Relaxed surfaces of RbCu2Se2 (I4/mmm)

Miller indices refer to the conventional cell with roughly a = 3.9 Å, c = 14.3 Å. A slab's termination, or an adsorbate's site, needn't be the most stable one. Unless it was free, the lattice is the bulk crystal's, which may come from another functional.

A (103) slab (10 Cu, 5 Rb and 10 Se atoms), relaxed in r2SCAN+rVV10:
25
Lattice="3.9261 0 0 -1.963 9.2446 0 0 0 29.5187" pbc="T T F"
Se 1.963 0.384 8.502
Cu 1.963 2.767 8.568
Rb 1.963 6.823 8.651
Se 0 3.999 8.754
Cu 0 1.484 9.414
Cu 1.963 0.276 10.948
Se 0 7.133 11.56
Rb 1.963 4.26 11.712
Se 0 1.364 11.924
Cu 1.963 8.258 12.486
Cu 0 6.991 13.991
Se 0 4.628 14.585
Rb 1.963 1.742 14.759
Se 1.963 8.1 14.934
Cu 1.963 5.736 15.528
Cu 0 4.47 17.032
Se 0 2.119 17.594
Rb 0 8.468 17.806
Se 1.963 5.594 17.959
Cu 1.963 3.207 18.571
Cu 0 1.999 20.104
Se 1.963 8.728 20.765
Rb 0 5.905 20.868
Cu 1.963 0.716 20.951
Se 1.963 3.099 21.017

A (101) slab (16 Cu, 8 Rb and 16 Se atoms), relaxed in r2SCAN+rVV10:
40
Lattice="7.6478 0 0 2.0155 7.5891 0 0 0 31.0404" pbc="T T F"
Rb 2.105 7.574 7.956
Se 6.746 6.338 9.047
Se 5.746 2.531 9.079
Cu 4.095 0.943 9.44
Cu 5.108 4.738 9.418
Se 1.983 1.501 10.398
Se 2.994 5.301 10.383
Cu 3.84 3.045 10.727
Cu 4.848 6.834 10.739
Rb 7.693 4.054 11.578
Rb 6.643 0.265 11.731
Cu 2.838 1.273 12.685
Cu 3.844 5.077 12.672
Se 4.687 2.822 13.08
Se 5.7 6.607 13.085
Se 0.972 1.775 14.187
Se 1.98 5.565 14.184
Cu 2.835 3.309 14.56
Cu 3.842 7.104 14.561
Rb 5.625 0.539 15.539
Rb 6.648 4.326 15.502
Cu 1.79 1.556 16.48
Cu 2.798 5.35 16.479
Se 3.653 3.09 16.853
Se 4.66 6.889 16.856
Se 7.585 2.043 17.961
Se 8.587 5.848 17.955
Cu 1.786 3.592 18.355
Cu 2.796 7.378 18.368
Rb 5.63 4.6 19.309
Rb 4.579 0.811 19.463
Cu 0.785 1.82 20.314
Cu 1.792 5.62 20.301
Se 2.642 3.364 20.642
Se 3.646 7.153 20.657
Cu 7.164 0.127 21.622
Cu 8.178 3.922 21.601
Se 6.526 2.334 21.962
Se 7.542 6.116 21.994
Rb 4.535 4.88 23.085

A (215) slab (14 Cu, 7 Rb and 14 Se atoms), relaxed in r2SCAN+rVV10:
35
Lattice="8.779 0 0 -4.3895 8.3695 0 0 0 25.6172" pbc="T T F"
Se -0.89 3.135 7.84
Rb 5.447 0.758 8.09
Cu 6.223 4.647 8.39
Se -1.743 6.938 8.675
Cu -0.286 5.015 9.064
Se 4.201 3.969 9.242
Rb 1.642 1.766 9.639
Cu 2.838 5.667 9.997
Cu 5.255 6.218 10.1
Se 3.513 7.918 10.169
Cu -0.886 6.726 10.929
Se 0.893 4.989 11.063
Rb 6.971 2.71 11.261
Se 4.373 0.489 11.621
Cu 1.743 7.215 11.712
Se -2.64 5.914 12.46
Cu 4.415 7.646 12.45
Rb 3.512 3.683 12.809
Se 0.884 1.453 13.158
Cu -1.782 8.09 13.167
Cu 5.28 0.151 13.905
Se 2.651 6.878 13.996
Rb 0.052 4.657 14.356
Se 6.13 2.377 14.554
Cu 7.909 0.641 14.688
Se -0.88 7.818 15.448
Cu 1.768 1.149 15.518
Cu 4.185 1.7 15.62
Rb 5.381 5.601 15.979
Se 2.822 3.397 16.376
Cu 7.31 2.352 16.553
Se -0.012 0.428 16.942
Cu 0.8 2.72 17.228
Rb 1.577 6.609 17.527
Se -0.866 4.232 17.777

A (102) slab (24 Cu, 12 Rb and 24 Se atoms), relaxed in r2SCAN+rVV10:
60
Lattice="7.8522 0 0 0 16.2721 0 0 0 26.2162" pbc="T T F"
Rb 0 0.037 7.923
Cu 0 12.345 8.545
Cu 3.926 12.355 8.526
Se 1.959 13.582 8.527
Se 5.893 13.582 8.527
Se 3.926 10.006 8.944
Se 0 10.002 8.958
Rb 1.966 7.296 9.634
Rb 5.886 7.296 9.634
Cu 1.966 11.27 9.627
Cu 5.886 11.27 9.627
Se 0 4.525 10.157
Se 3.926 4.529 10.188
Cu 1.962 3.29 10.259
Cu 5.89 3.29 10.259
Se 1.96 0.942 10.645
Se 5.892 0.942 10.645
Cu 0 2.186 11.343
Cu 3.926 2.189 11.334
Rb 3.926 14.458 11.289
Cu 0 10.316 11.394
Cu 3.926 10.312 11.38
Rb 0 14.392 11.397
Se 1.97 11.579 12.108
Se 5.882 11.579 12.108
Se 0 8.098 12.397
Se 3.926 8.104 12.401
Cu 1.959 1.22 13.099
Cu 5.893 1.22 13.099
Rb 1.963 5.294 13.108
Rb 5.89 5.294 13.108
Cu 1.959 9.369 13.117
Cu 5.893 9.369 13.117
Se 0 2.491 13.82
Se 3.926 2.484 13.815
Se 1.97 15.282 14.108
Se 5.882 15.282 14.108
Cu 0 0.273 14.822
Cu 3.926 0.276 14.836
Rb 0 12.468 14.819
Cu 0 8.403 14.873
Cu 3.926 8.399 14.882
Rb 3.926 12.402 14.927
Se 1.96 9.647 15.571
Se 5.892 9.647 15.571
Se 3.926 6.06 16.028
Cu 1.962 7.298 15.958
Cu 5.89 7.298 15.958
Se 0 6.063 16.059
Rb 1.966 3.292 16.582
Rb 5.886 3.292 16.582
Cu 1.966 15.59 16.59
Cu 5.886 15.59 16.59
Se 0 0.586 17.259
Se 3.926 0.582 17.272
Se 1.959 13.279 17.69
Se 5.893 13.279 17.69
Cu 0 14.516 17.671
Cu 3.926 14.505 17.691
Rb 0 10.552 18.293

A (102) slab (12 Cu, 6 Rb and 12 Se atoms), relaxed in r2SCAN+rVV10:
30
Lattice="3.9261 0 0 0 16.2721 0 0 0 25.9048" pbc="T T F"
Se 0 8.278 7.814
Rb 1.963 5.429 8.501
Cu 1.963 8.882 8.881
Cu 1.963 1.387 9.249
Se 0 2.631 9.214
Se 1.963 15.317 9.666
Rb 0 12.538 10.222
Cu 0 8.508 10.345
Cu 0 0.301 10.356
Se 1.963 9.752 11.115
Se 0 6.241 11.362
Rb 1.963 3.436 12.05
Cu 1.963 7.473 12.13
Cu 1.963 15.624 12.099
Se 0 0.605 12.853
Se 1.963 13.383 13.052
Cu 0 6.515 13.775
Cu 0 14.636 13.805
Rb 0 10.552 13.855
Se 1.963 7.748 14.543
Se 0 4.236 14.79
Cu 1.963 13.687 15.549
Cu 1.963 5.481 15.56
Rb 1.963 1.45 15.682
Se 0 14.943 16.238
Se 1.963 11.357 16.691
Cu 0 12.601 16.656
Cu 0 5.107 17.023
Rb 0 8.559 17.404
Se 1.963 5.71 18.091

A (112) slab (12 Cu, 6 Rb and 12 Se atoms), relaxed in r2SCAN+rVV10:
30
Lattice="5.5523 0 0 0 7.6478 0 0 0 30.3616" pbc="T T F"
Se 0 4.637 7.769
Rb 2.776 6.678 8.206
Cu 1.247 3.221 9.103
Cu 4.305 3.221 9.103
Se 0 1.121 9.298
Se 2.776 3.721 10.759
Cu 1.376 1.732 11.215
Cu 4.177 1.732 11.215
Rb 0 5.78 11.232
Se 2.776 7.58 12.03
Se 0 2.634 13.086
Cu 1.377 0.793 13.871
Cu 4.176 0.793 13.871
Rb 2.776 4.678 13.963
Se 0 6.59 14.681
Se 2.776 1.651 15.68
Rb 0 3.563 16.398
Cu 1.4 7.449 16.491
Cu 4.153 7.449 16.491
Se 2.776 5.607 17.276
Se 0 0.662 18.331
Rb 2.776 2.462 19.13
Cu 1.401 6.509 19.147
Cu 4.152 6.509 19.147
Se 0 4.52 19.602
Se 2.776 7.121 21.064
Cu 1.529 5.02 21.258
Cu 4.023 5.02 21.258
Rb 0 1.563 22.156
Se 2.776 3.605 22.593

A (001) slab (8 Cu, 4 Rb and 8 Se atoms), relaxed in r2SCAN+rVV10:
20
Lattice="5.5523 0 0 0 5.5523 0 0 0 30.1522" pbc="T T F"
Rb 0 0 8.323
Se 2.776 0 10.053
Se 0 2.776 10.053
Cu 1.385 1.385 11.515
Cu 4.168 1.385 11.515
Cu 1.385 4.168 11.515
Cu 4.168 4.168 11.515
Se 0 0 12.983
Se 2.776 2.776 12.963
Rb 2.776 0 15.076
Rb 0 2.776 15.076
Se 0 0 17.19
Se 2.776 2.776 17.169
Cu 1.391 1.391 18.637
Cu 4.161 1.391 18.637
Cu 1.391 4.161 18.637
Cu 4.161 4.161 18.637
Se 2.776 0 20.1
Se 0 2.776 20.1
Rb 2.776 2.776 21.83

A (111) slab (32 Cu, 16 Rb and 32 Se atoms), relaxed in r2SCAN+rVV10:
80
Lattice="11.1046 0 0 -2.7762 14.5201 0 0 0 26.7998" pbc="T T F"
Se -0.018 4.493 7.904
Se 5.569 4.506 7.937
Se 0.009 8.656 7.851
Rb 2.867 6.72 7.974
Rb 8.238 6.753 7.97
Cu -1.287 10.316 8.639
Cu 1.299 10.317 8.644
Se 5.549 8.936 9.007
Se 8.375 11.876 9.449
Se 2.732 11.883 9.458
Rb 5.549 13.945 9.485
Cu 1.243 3.637 9.62
Cu 4.305 3.624 9.644
Cu 6.856 3.641 9.633
Cu 9.806 3.653 9.609
Rb 0.005 14.074 9.575
Se -0.038 1.677 10.258
Se 5.591 1.674 10.304
Cu 4.143 10.145 10.413
Cu 6.961 10.142 10.411
Rb 0.002 6.827 10.927
Se 2.757 4.499 11.128
Cu -1.705 10.557 11.124
Cu 1.707 10.561 11.129
Se 8.349 4.533 11.166
Rb 5.547 6.515 11.28
Se 2.789 8.535 11.749
Se 8.316 8.534 11.748
Cu 1.373 2.628 12.005
Cu 4.18 2.654 12.034
Cu 9.713 2.657 12.026
Cu 6.943 2.684 12.054
Se 5.553 11.363 12.215
Se -0.002 11.451 12.435
Rb 2.851 13.495 12.613
Rb 8.252 13.492 12.586
Se 2.781 0.983 13.059
Se 8.324 1.013 13.104
Cu 4.175 9.776 13.347
Cu 6.932 9.776 13.348
Cu -1.38 9.616 13.452
Cu 1.377 9.616 13.452
Se 0.005 3.858 13.695
Se 5.548 3.889 13.74
Rb 2.702 5.897 14.187
Rb 8.405 5.9 14.214
Se 5.554 7.94 14.365
Se -0.001 8.028 14.585
Cu 1.386 2.187 14.746
Cu 4.148 2.218 14.766
Cu 6.956 2.243 14.794
Cu 9.72 2.214 14.774
Se 2.764 10.857 15.051
Se 8.341 10.858 15.052
Rb 0.005 12.877 15.52
Se -0.02 0.338 15.633
Se 5.571 0.372 15.672
Cu 3.845 8.83 15.671
Cu 7.258 8.834 15.676
Rb 5.55 12.565 15.873
Cu -1.408 9.25 16.389
Cu 1.409 9.247 16.387
Se 2.737 3.197 16.496
Se 8.367 3.194 16.542
Cu 1.472 1.231 17.167
Cu 4.024 1.247 17.156
Cu 7.086 1.235 17.18
Cu 9.627 1.219 17.19
Rb 5.548 5.318 17.225
Rb 0.003 5.446 17.314
Se 2.821 7.508 17.341
Se 8.282 7.515 17.351
Se 0.003 10.456 17.793
Cu 4.253 9.075 18.156
Cu 6.839 9.076 18.16
Rb 8.419 12.639 18.83
Rb 2.686 12.672 18.826
Se 2.759 0.366 18.863
Se 8.346 0.378 18.895
Se 5.544 10.735 18.949

A (316) slab (40 Cu, 20 Rb and 40 Se atoms), relaxed in r2SCAN+rVV10:
100
Lattice="10.9611 0 0 5.047 18.2152 0 0 0 26.9031" pbc="T T F"
Rb 5.24 17.923 7.805
Se 6.051 9.01 7.914
Se 8.56 18.047 7.924
Cu 3.129 2.067 8.412
Cu 5.744 11.231 8.357
Rb 11.311 11.883 8.808
Se 1.067 2.962 8.911
Se 5.219 3.245 8.925
Se 3.737 12.201 8.921
Se 7.845 12.352 8.931
Rb 8.642 3.084 9.003
Cu 4.988 0.866 9.381
Cu 7.531 9.981 9.4
Cu 12.077 5.18 9.578
Cu 14.759 14.397 9.629
Rb 6.544 6.339 9.919
Rb 9.226 15.393 9.931
Cu 3.234 3.982 10.025
Se 3.107 6.379 9.998
Se 9.999 6.053 10.128
Cu 5.855 13.074 10.056
Se 12.637 15.157 10.059
Se 5.821 15.509 10.064
Cu 10.022 8.29 10.744
Cu 12.674 17.377 10.714
Se 9.599 0.438 11.036
Rb 4.441 9.377 11.068
Se 12.04 9.48 11.103
Cu 5.504 2.544 11.233
Cu 12.134 7.056 11.247
Cu 8.046 11.68 11.245
Rb 2.058 0.275 11.268
Cu 14.826 16.242 11.298
Se 5.609 0.06 11.464
Se 8.032 9.2 11.523
Se 7.432 3.577 12.231
Se 10.031 12.66 12.174
Rb 10.94 3.367 12.309
Cu 3.299 5.65 12.342
Rb 13.526 12.475 12.269
Cu 7.621 1.172 12.351
Se 3.439 3.215 12.45
Cu 10.097 10.254 12.384
Cu 5.926 14.756 12.428
Se 6.003 12.334 12.487
Se 5.321 6.663 13.259
Se 7.95 15.783 13.294
Cu 8.024 13.339 13.424
Rb 11.425 15.605 13.431
Cu 14.81 17.893 13.439
Cu 5.417 4.231 13.464
Rb 8.802 6.518 13.472
Cu 12.203 8.785 13.479
Se 12.277 6.341 13.61
Se 14.906 15.46 13.644
Se 3.263 9.79 14.416
Se 0.78 0.693 14.453
Cu 3.34 7.368 14.475
Cu 10.13 11.87 14.519
Rb 4.24 0.541 14.594
Cu 7.559 2.736 14.552
Rb 6.701 9.649 14.634
Cu 5.966 16.474 14.562
Se 7.748 0.331 14.672
Se 10.196 9.463 14.729
Se 9.57 3.848 15.439
Se 12.195 12.923 15.38
Rb 2.161 3.633 15.636
Cu 5.401 5.882 15.605
Cu 9.676 1.364 15.671
Cu 12.181 10.444 15.658
Cu 8.093 15.068 15.656
Se 8.187 12.644 15.8
Rb 4.825 12.746 15.835
Se 5.581 3.47 15.868
Cu 7.553 4.746 16.189
Cu 10.205 13.834 16.159
Se 3.444 6.615 16.839
Se 7.59 6.967 16.844
Cu 3.411 9.05 16.847
Se 10.228 16.07 16.776
Se 6.159 15.744 16.905
Cu 6.032 18.141 16.878
Rb 11.001 6.73 16.972
Rb 13.683 15.785 16.984
Cu 5.468 7.726 17.274
Cu 8.15 16.944 17.326
Cu 10.192 3.042 17.522
Cu 12.696 12.143 17.503
Rb 6.538 0.825 17.9
Se 9.96 0.663 17.978
Se 3.152 0.946 17.992
Se 12.381 9.771 17.972
Se 5.529 9.922 17.982
Rb 8.916 10.241 18.095
Cu 1.09 1.841 18.492
Cu 3.522 10.892 18.546
Se 11.666 4.077 18.979
Se 14.176 13.113 18.989
Rb 4.026 4.2 19.099

A (213) slab (28 Cu, 14 Rb and 28 Se atoms), relaxed in r2SCAN+rVV10:
70
Lattice="8.779 0 0 -1.7558 15.1945 0 0 0 27.4284" pbc="T T F"
Rb -1.499 15.085 7.77
Se 1.8 9.898 7.905
Se 2.666 2.184 7.976
Cu 0.101 11.198 8.734
Cu 0.962 3.522 8.806
Rb 4.429 8.018 9.074
Se 6.783 10.513 9.357
Rb 5.148 0.521 9.492
Se 7.7 2.725 9.495
Se 1.772 5.716 9.475
Cu 2.367 11.455 9.506
Se 0.903 13.408 9.461
Cu 3.236 3.776 9.566
Cu 5.436 11.994 10.49
Cu 6.329 4.25 10.554
Cu -0.033 4.81 10.737
Cu -0.912 12.45 10.699
Rb 0.773 8.658 11.007
Se 6.982 6.448 11.093
Se 6.138 14.16 11.08
Rb 1.694 1.138 11.302
Se 3.55 11.044 11.437
Se 4.403 3.389 11.535
Cu 1.813 12.815 11.642
Cu 2.639 5.16 11.661
Cu 5.252 5.486 12.525
Cu 4.367 13.154 12.459
Se 3.508 7.136 12.72
Rb 6.239 9.369 12.741
Se 2.614 14.752 12.83
Rb 7.113 1.79 12.919
Se 0 11.704 12.907
Se 0.86 4.099 13.011
Cu 7.891 5.776 13.307
Cu 7.064 13.395 13.296
Cu 1.766 6.082 14.122
Cu 0.838 13.658 14.132
Se 0.018 7.758 14.418
Se 0.878 0.154 14.522
Rb 2.544 10.068 14.51
Se 5.287 12.3 14.599
Rb 3.418 2.489 14.687
Se 6.149 4.722 14.708
Cu 4.405 6.372 14.904
Cu 3.534 13.898 14.97
Cu 7.018 6.698 15.767
Cu 6.088 14.238 15.787
Se 5.254 8.469 15.893
Se 6.107 0.814 15.992
Rb -0.816 10.72 16.126
Se 2.675 5.41 16.336
Se 1.763 12.893 16.349
Rb 0.105 3.2 16.421
Cu 0.911 7.048 16.691
Cu 0.034 14.603 16.73
Cu 3.328 7.608 16.875
Cu 2.465 15.059 16.938
Cu 7.289 0.403 17.922
Cu 6.421 8.082 17.862
Se 1.957 9.132 17.934
Rb 4.509 11.337 17.936
Se 7.885 6.142 17.954
Se 6.998 13.645 17.968
Se 2.874 1.345 18.071
Rb 5.228 3.84 18.355
Cu -0.084 8.336 18.622
Cu 0.777 0.66 18.694
Se 7.857 1.96 19.523
Se 6.99 9.674 19.453
Rb 0.621 11.967 19.659

A (213) slab (14 Cu, 7 Rb and 14 Se atoms), relaxed in r2SCAN+rVV10 with the first 13 atoms held:
35
Lattice="7.6478 0 0 1.0078 8.721 0 0 0 27.3344" pbc="T T F"
Se 4.679 4.762 11.338
Cu 2.816 3.21 11.656
Cu 2.816 5.861 12.479
Se 0.953 4.309 12.797
Rb 6.64 7.186 12.891
Se 3.672 1.343 12.985
Cu 2.816 8.512 13.302
Cu 1.808 2.442 14.126
Se 7.593 0.89 14.444
Rb 5.632 3.768 14.538
Se 3.672 6.646 14.632
Cu 1.808 5.093 14.949
Cu 1.808 7.745 15.773
Rb 0.115 0.19 7.808
Se 5.699 2.791 7.859
Cu 4.169 1.285 8.798
Se 2.081 2.396 9.436
Cu 4.19 3.612 9.402
Rb 7.672 5.09 9.442
Se 5.784 7.88 9.361
Cu 4.057 6.835 10.456
Cu 2.761 0.556 10.803
Se 1.946 7.684 11.07
Rb 6.674 1.796 11.24
Se 7.512 6.184 15.988
Rb 4.51 0.465 16.327
Se 2.645 3.261 16.32
Cu 0.785 1.728 16.713
Cu 0.568 4.186 16.922
Se 6.552 2.974 17.93
Cu 8.077 7.314 17.917
Se 2.523 8.545 17.938
Rb 4.423 5.599 18.413
Cu 7.074 0.863 18.67
Se 6.537 8.077 19.45
